Relaxed structures from a DFT study of interstitial H near the interface of HfO2/SiO2 on Si0.75Ge0.25(001) strained to Si

They can include metastable forms and reference structures, such as a clean host or a free molecule. Learned potentials proposed many of the starting structures, and made any amorphous part.

A periodic cell (Ge44H9Hf66O260Si200, net moment 1 μB), relaxed in HSE06:
579
Lattice="10.8885 10.8885 0 -10.8885 10.8885 0 1.0626 -0.3853 38.1647" pbc="T T T"
O -7.88 13.773 0.006
O 2.859 13.641 0.108
O -2.545 8.119 0.16
Si -1.384 9.253 0.234
Si 4.058 14.741 0.242
O -2.553 19.007 0.153
Si -1.401 20.151 0.215
Si 1.756 1.864 0.298
Si 2.053 7.011 0.315
Si -6.782 9.395 0.301
Si 4.093 9.376 0.314
Si 1.61 12.626 0.347
Si 2.018 17.963 0.305
Si -3.659 6.971 0.422
Si -3.675 17.861 0.402
Si -1.72 3.557 0.507
Si 7.518 12.683 0.512
Si -1.754 14.442 0.528
Si -3.397 12.684 0.552
Si -6.697 14.784 0.619
Si 0.28 8.104 1.513
Ge -8.004 10.99 1.543
Si 0.266 19.037 1.518
Ge 2.84 10.934 1.564
Si 5.692 13.658 1.63
Si 3.074 16.391 1.647
Ge 0.138 2.768 1.741
Ge -5.277 8.173 1.653
Ge 5.613 8.174 1.66
Si -2.364 10.921 1.66
Si 8.53 10.93 1.653
Ge -2.562 5.373 1.755
Si 3.043 5.508 1.805
Si -5.146 13.583 1.846
Ge 0.076 13.637 1.782
Ge -2.582 16.272 1.756
Si 4.312 12.253 2.95
Si -1.058 6.772 2.979
Si 1.536 9.508 2.987
Si -9.341 9.554 2.961
Ge -3.859 9.602 3.002
Ge 7.037 9.611 2.995
Ge 1.564 15.099 3.01
Si -1.06 17.673 2.966
Ge 1.519 4.213 3.096
Si -6.542 6.796 3.119
Si -6.576 12.203 3.055
Si -1.071 1.298 3.152
Si -3.96 4.088 3.151
Si 4.358 6.837 3.178
Si -1.108 12.173 3.193
Si -3.916 14.998 3.234
Si -2.511 2.71 4.419
Ge -2.466 8.144 4.364
Si -7.961 8.209 4.369
Si 2.925 8.22 4.416
Si 5.626 10.928 4.394
Ge -7.948 13.618 4.404
Ge 2.947 13.617 4.364
Ge -2.463 19.04 4.363
Si -5.227 5.468 4.528
Si 0.17 5.511 4.508
Si 0.271 10.831 4.484
Si -10.606 10.85 4.478
Si -5.256 10.878 4.454
Si -2.498 13.596 4.48
Si 0.209 16.393 4.451
Si -5.223 16.373 4.569
Si -1.169 4.086 5.822
Si 4.272 4.104 5.816
Si -3.836 6.82 5.84
Si 1.576 6.857 5.78
Si -6.596 9.511 5.818
Si -1.132 9.51 5.788
Si 4.3 9.563 5.802
Si -9.291 12.249 5.836
Si -3.893 12.248 5.782
Si 1.603 12.25 5.813
Si 7.002 12.256 5.75
Si -1.122 14.983 5.818
Si 4.271 14.987 5.791
Si 1.58 17.748 5.751
Si -1.124 20.409 5.776
Si -3.824 17.728 5.857
Ge 8.374 10.888 7.14
Ge 5.632 13.604 7.149
Si 0.216 2.727 7.185
Si -2.486 5.464 7.206
Ge 2.914 5.481 7.184
Ge 0.194 8.149 7.196
Si -5.218 8.169 7.2
Si 5.672 8.202 7.19
Si -7.913 10.919 7.193
Ge -2.513 10.881 7.157
Si 2.976 10.938 7.192
Ge -5.26 13.603 7.168
Si 0.237 13.614 7.184
Si -2.462 16.358 7.197
Ge 2.917 16.368 7.163
Ge 0.199 19.037 7.179
Si -1.144 1.363 8.539
Si -1.134 12.252 8.538
Ge -3.894 4.115 8.569
Si 1.549 4.103 8.565
Si -6.561 6.799 8.563
Si -1.157 6.794 8.614
Si 4.331 6.819 8.556
Si -3.868 9.528 8.576
Si 7.025 9.543 8.574
Ge -9.312 9.563 8.565
Ge 1.579 9.572 8.564
Si -6.585 12.254 8.602
Si 4.31 12.265 8.598
Ge -3.878 15.008 8.561
Si 1.563 14.994 8.561
Si -1.147 17.689 8.611
Si 2.955 2.79 9.912
Si -5.186 10.911 9.946
Si 0.157 10.892 9.931
Si 5.703 10.918 9.947
Si 11.04 10.888 9.926
Si 2.965 13.685 9.915
Si 0.214 5.444 9.965
Si -5.258 5.459 9.973
Si 5.638 5.469 9.958
Ge -7.913 8.165 9.968
Si -2.519 8.18 9.958
Ge 2.975 8.172 9.968
Si 8.373 8.185 9.951
Ge -2.515 13.581 9.962
Ge 8.366 13.58 9.965
Si 0.222 16.333 9.96
Si 1.559 1.393 11.137
Si 1.567 12.285 11.138
Si -1.18 4.11 11.293
Si -3.899 6.828 11.293
Si 1.57 6.804 11.338
Si 6.993 6.833 11.286
Si -6.503 9.554 11.294
Si 4.387 9.558 11.294
Si -1.172 14.999 11.289
Si 1.572 17.69 11.34
Si 4.314 4.111 11.364
Si -1.186 9.542 11.364
Si 9.701 9.542 11.364
Si -3.877 12.226 11.406
Si 7.008 12.228 11.414
Si 4.313 14.996 11.382
Ge -7.923 10.989 12.51
Ge 2.969 10.991 12.513
Ge 0.176 2.653 12.551
Ge 0.182 13.544 12.551
Ge -2.553 5.472 12.697
Si 2.983 5.532 12.712
Si 0.212 8.175 12.69
Ge -2.549 16.364 12.687
Si 2.983 16.421 12.721
Si 0.213 19.064 12.688
Ge -5.194 8.188 12.759
Ge 5.695 8.188 12.756
Si -2.544 10.86 12.81
Si 8.343 10.858 12.812
Si -5.223 13.617 12.766
Si 5.667 13.615 12.78
Ge 1.567 4.072 13.887
Si -9.238 9.589 13.874
Si 1.651 9.59 13.875
Ge 1.569 14.96 13.894
Si -1.145 6.845 14.08
Si -6.597 12.218 14.076
Si -1.111 12.203 14.066
Si 4.292 12.214 14.084
Si 9.774 12.201 14.069
Si -3.899 14.993 14.149
Si -1.145 17.734 14.076
Si -6.646 6.916 14.193
Si 4.242 6.912 14.189
Si 6.988 14.992 14.164
Ge -3.848 9.519 14.357
Ge 7.039 9.517 14.357
Si 2.639 2.495 15.232
Si 0.024 5.205 15.231
Si 2.64 13.382 15.237
Si 0.023 16.095 15.23
Si 0.553 0.17 15.296
Si -2.178 2.964 15.32
Si 0.553 11.059 15.298
Si -2.179 13.856 15.31
Si 5.849 5.752 15.447
Si -7.627 8.771 15.351
Si 3.261 8.767 15.351
Si -5.829 10.42 15.397
Si 5.059 10.414 15.401
Si -5.042 5.758 15.454
Si -2.634 7.825 15.635
Si 8.254 7.822 15.63
O 1.568 1.371 15.736
O 1.567 12.26 15.741
O -1.074 4.094 15.791
O -1.079 14.987 15.788
O -3.819 6.743 15.9
O 7.07 6.738 15.894
H 0.786 5.811 16.341
H 0.782 16.705 16.341
O 3.057 3.294 16.579
O -2.732 13.091 16.644
O 3.063 14.177 16.585
O 0.308 10.236 16.699
O 8.165 13.084 16.655
O 0.306 21.124 16.697
O 2.48 8.642 16.821
H -5.589 10.847 16.805
H 5.302 10.838 16.809
O 2.48 19.533 16.82
O 5.13 5.379 16.861
O 5.12 16.286 16.867
O -1.984 8.072 17.126
O -1.984 18.956 17.121
Si 1.282 9.357 17.673
Si 1.279 20.244 17.67
Si 2.583 3.379 18.119
Si -3.032 13.594 18.149
Si 2.585 14.265 18.123
O -4.427 14.41 18.074
O 6.466 14.428 18.054
O 1.064 3.979 18.234
O -0.849 5.912 18.167
Si 7.854 13.601 18.154
O 1.064 14.865 18.232
O -0.85 16.797 18.164
Si 5.311 4.636 18.272
Si 5.308 15.531 18.272
Si -1.094 7.499 18.363
O 0.338 8.248 18.374
Si -1.096 18.384 18.358
O 0.336 19.133 18.37
O -1.672 3.472 18.637
O -1.67 14.357 18.632
O -8.225 12.792 18.744
O 3.819 4.216 18.783
Si -0.392 4.486 18.805
O -8.928 10.261 18.824
O 1.966 10.262 18.826
O 2.664 12.793 18.754
O 3.82 15.103 18.787
Si -0.392 15.371 18.802
O -3.409 12.36 19.095
O 7.456 12.384 19.114
O -4.952 5.565 19.446
O 5.941 5.566 19.44
Si -8.84 11.639 19.67
Si 2.051 11.637 19.678
O -1.87 7.746 19.792
O -1.875 18.631 19.785
O 0.543 1.253 20.035
O 0.544 12.133 20.042
O -4.233 10.062 20.121
O 6.648 10.071 20.127
O -0.182 4.714 20.377
Si -3.367 11.422 20.394
Si 7.515 11.429 20.401
O -0.182 15.599 20.375
O -1.778 11.128 20.618
O 9.107 11.135 20.602
Si -4.525 5.179 20.96
O -7.98 11.459 21.017
O 2.91 11.458 21.027
Si -4.522 16.073 20.956
Si -0.515 1.02 21.205
O -3.085 4.525 21.243
Si -0.513 11.907 21.215
O -3.084 15.417 21.244
Si -1.707 7.981 21.389
Hf -4.909 8.784 21.441
Si -1.705 18.869 21.38
Hf 5.979 8.793 21.451
O 5.257 15.044 21.59
O -5.633 15.051 21.583
O -4.534 6.65 21.662
O 6.359 6.656 21.655
O 3.224 5.761 21.823
O -0.554 8.941 21.792
O -3.845 12.097 21.771
O 7.051 12.091 21.79
O 3.228 16.644 21.825
O -0.547 19.83 21.77
O -0.874 2.403 22.048
Hf -1.197 4.455 21.982
O -6.752 8.221 22.043
O 4.134 8.227 22.026
Hf -1.193 15.342 21.982
O -0.867 13.293 22.053
O -1.593 6.565 22.228
O -3.06 8.549 22.195
O 7.836 8.551 22.192
O -1.586 17.456 22.224
O 2.828 3.148 22.318
Si 3.864 4.369 22.341
O 1.54 7.708 22.31
O 2.834 14.032 22.327
Si 3.867 15.254 22.35
O 1.538 18.587 22.307
O 0.143 0.274 22.484
Si 3 7.191 22.524
O 0.147 11.163 22.496
Si 2.997 18.071 22.529
O -5.488 10.246 22.72
O 5.396 10.255 22.733
Hf -7.781 11.919 22.925
Hf 3.12 11.921 22.933
O 0.368 4.809 23.3
Hf 0.686 9.235 23.295
O 0.373 15.689 23.305
Hf 0.681 20.119 23.285
O -8.313 9.952 23.43
O 2.585 9.956 23.445
Hf -3.333 6.627 23.483
Hf -3.327 17.52 23.476
Hf -4.329 11.729 23.66
Hf 6.561 11.733 23.679
O -6.02 12.817 23.705
O 4.873 12.82 23.732
O 1.561 1.822 23.87
O 1.572 12.706 23.882
O 3.821 4.595 23.997
O -4.438 5.001 23.982
O 3.822 15.486 24.004
O -4.438 15.897 23.969
Hf -0.474 1.539 24.096
O -2.053 4.86 24.104
Hf -0.465 12.427 24.11
O -2.498 12.859 24.146
O -2.052 15.748 24.095
O 3.335 7.21 24.197
O -5.028 7.598 24.207
O 5.863 7.608 24.193
O 8.385 12.87 24.154
O 3.329 18.093 24.201
Hf 1.822 3.832 24.32
Hf -6.464 9.186 24.27
Hf 4.429 9.192 24.286
Hf 1.827 14.716 24.331
O 0.557 7.827 24.823
O 0.558 18.712 24.816
Hf -0.482 6.031 24.883
O -2.177 7.435 24.935
O -0.254 10.608 24.896
O 10.618 10.607 24.879
Hf -0.48 16.917 24.881
O -2.175 18.324 24.932
O -4.686 10.146 25.033
O 6.203 10.152 25.05
Hf 5.021 5.916 25.134
Hf 5.022 16.799 25.148
O -7.2 11.215 25.205
O 3.695 11.216 25.233
Hf -3.412 14.488 25.15
Hf 7.481 14.492 25.172
O 0.09 3.067 25.401
O 0.102 13.952 25.414
O 1.358 5.481 25.607
O 1.359 16.369 25.611
O -4.34 12.561 25.658
O 6.558 12.561 25.684
Hf -6.376 13.075 25.827
Hf 4.519 13.072 25.865
O 2.691 3.002 26.033
O 2.697 13.895 26.05
O -5.322 14.892 26.07
O 5.566 14.891 26.089
Hf 2.138 7.313 26.169
O -7.198 8.774 26.175
O 3.691 8.77 26.185
Hf 2.14 18.199 26.167
O -4.203 6.26 26.483
O 6.678 6.272 26.47
O 3.738 6.023 26.657
O -2.289 9.759 26.663
O 8.593 9.762 26.67
O 3.739 16.911 26.669
O -1.117 5.995 26.762
O -1.118 16.88 26.757
Hf -2.6 7.573 26.933
Hf 8.285 7.576 26.93
Hf 10.51 10.428 26.935
Hf -4.073 10.625 26.887
Hf 6.814 10.643 26.908
O 1.436 0.771 26.996
O 1.269 9.119 27.036
Hf -0.372 10.421 26.951
O 1.448 11.658 27.027
O -2.915 14.641 27.038
O 1.262 20.005 27.024
O -2.921 3.75 27.069
Hf -7.893 10.466 27.059
Hf 3.007 10.464 27.076
O -0.967 12.339 27.184
O 9.906 12.344 27.186
Hf 0.909 2.709 27.295
Hf 0.925 13.595 27.313
O -6.221 11.786 27.471
O 4.678 11.785 27.509
O -4.385 8.809 27.709
O 6.49 8.821 27.713
Hf -4.395 15.806 28.031
Hf -4.393 4.915 28.054
O 1.923 6.898 28.222
O -0.926 7.932 28.178
O 1.928 17.784 28.224
O -0.933 18.81 28.173
O -3.644 12.022 28.298
O 7.247 12.025 28.338
O -0.523 3.914 28.35
O -0.52 14.793 28.35
O 2.212 3.786 28.453
Hf -2.034 13.38 28.509
Hf 8.858 13.384 28.535
O 2.224 14.664 28.483
Hf 3.365 5.464 28.638
O -6.009 14.578 28.595
O 4.893 14.567 28.625
O -2.88 6.176 28.704
Hf 3.363 16.35 28.654
O -2.884 17.062 28.689
Hf -0.947 5.856 28.903
Hf -0.952 16.738 28.895
O -5.684 6.395 29.006
O 5.202 6.395 28.994
O -8.146 9.719 29.03
O 2.751 9.712 29.044
O -0.286 10.327 29.033
O 10.593 10.318 29.009
Hf 0.812 8.508 29.142
Hf 0.806 19.388 29.127
Hf -5.33 12.758 29.277
Hf 5.582 12.769 29.356
O 0.873 1.862 29.487
Hf -5.112 8.329 29.546
Hf 5.763 8.328 29.542
O 0.899 12.747 29.536
O -3.603 14.365 29.516
O 7.282 14.351 29.565
O -5.502 10.472 29.758
O 5.394 10.478 29.802
O -7.197 12.386 30.003
O 3.719 12.39 30.057
Hf 2.312 2.958 30.32
O 0.161 6.93 30.273
O 0.156 17.806 30.261
O -1.657 12.745 30.401
O 9.238 12.753 30.426
Hf 2.341 13.847 30.365
O 2.864 5.103 30.518
O -3.504 8.247 30.544
O 7.376 8.222 30.525
O 2.889 15.978 30.538
Hf -7.279 10.366 30.665
Hf 3.605 10.364 30.683
Hf 10.856 11.359 30.725
Hf -0.028 11.37 30.756
O -1.361 4.644 30.905
O -1.358 15.511 30.917
O 4.408 8.474 31.048
O 0.848 20.228 31.03
O -6.464 8.491 31.052
O 0.86 9.352 31.056
O -5.045 13.314 31.28
O 5.841 13.38 31.401
Hf -2.99 14.126 31.507
Hf 7.911 14.119 31.558
O 1.885 0.826 31.727
O 1.045 3.673 31.806
O 1.934 11.718 31.765
O 1.054 14.562 31.825
O 3.481 3.343 32.143
Si -0.32 4.483 32.117
Si -3.177 8.426 32.114
Si 7.702 8.405 32.094
Si -0.318 15.365 32.134
O 3.498 14.26 32.231
O -3.837 15.814 32.181
O -3.814 4.919 32.252
Hf 0.267 7.847 32.309
Hf 0.257 18.739 32.298
O 2.401 7.187 32.406
O -1.718 7.863 32.377
O 9.857 10.976 32.428
O 2.392 18.079 32.402
O -1.732 18.726 32.361
O 7.447 9.944 32.488
O -3.431 9.963 32.517
O -1.036 11.026 32.477
Si -6.096 13.395 32.514
Hf 2.512 5.162 32.593
Hf 2.502 16.058 32.619
Si 4.821 13.473 32.675
O 0.348 5.792 32.77
O -7.76 9.789 32.832
O -3.106 12.624 32.768
O 7.796 12.586 32.796
O 0.342 16.687 32.769
O -4.381 7.591 32.913
O 6.487 7.582 32.893
O 3.207 9.822 32.855
O -6.681 11.916 32.879
O 4.246 11.989 33.03
O 4.735 5.928 33.106
Hf -6.845 7.938 33.108
Hf 4.061 7.934 33.102
Si 8.395 11.128 33.087
Si -2.515 11.176 33.112
Si -8.208 11.315 33.104
O 4.737 16.836 33.106
O -1.131 3.573 33.223
Si 6.387 5.928 33.222
Si 2.737 11.345 33.15
Si -4.504 5.943 33.255
O -1.103 14.463 33.257
O -5.427 14.088 33.794
O 5.429 14.178 34.013
O 0.337 8.662 34.12
O 0.304 19.6 34.087
O 1.909 0.759 34.444
O 1.925 11.658 34.472
O 2.443 5.21 34.565
O 2.443 16.094 34.579
O -3.643 16.724 34.604
O -3.691 5.853 34.667
O 8.263 10.942 34.71
O -2.743 11.043 34.735
Si -0.914 3.416 34.88
Si -0.873 14.333 34.91
O 3.429 7.613 34.969
O 3.423 18.502 34.971
O 0.614 2.865 35.211
O 3.466 2.562 35.326
Si -5.824 13.803 35.346
O 0.647 13.771 35.251
O -1.255 4.89 35.426
O -1.594 7.439 35.429
O 8.793 13.373 35.422
O -1.216 15.814 35.441
O -1.615 18.361 35.401
Si 1.965 1.96 35.544
O -2.054 13.412 35.471
O 3.496 13.402 35.5
Si 5.117 13.66 35.543
Si -0.121 19.028 35.526
Si -2.391 6.046 35.631
Si 2.467 6.451 35.594
Si -0.1 8.108 35.56
Si 1.967 12.826 35.605
Si -2.378 16.95 35.608
Si 2.452 17.343 35.6
Si 7.81 12.111 35.726
O 6.2 12.435 35.674
Si -3.12 12.227 35.769
O -4.695 12.706 35.772
O 0.949 17.876 35.885
O 0.977 6.964 35.959
O 5.265 4.245 36.232
H 4.479 4.78 36.418
O -0.056 9.188 36.802
O 5.449 14.648 36.799
O -0.069 20.09 36.785
O 1.99 1.326 37.03
O 2.968 5.836 37.037
O -3.003 5.973 37.13
O 1.881 12.125 37.061
O 2.864 16.777 37.069
O -3.011 16.886 37.099
O 8.131 11.658 37.231
H -0.204 3.62 37.342
H -5.065 9.56 37.251
H 5.796 9.558 37.264
O -2.842 11.717 37.266
H -0.213 14.489 37.368
O -6.852 7.928 38.005
O 4.06 7.871 38.016
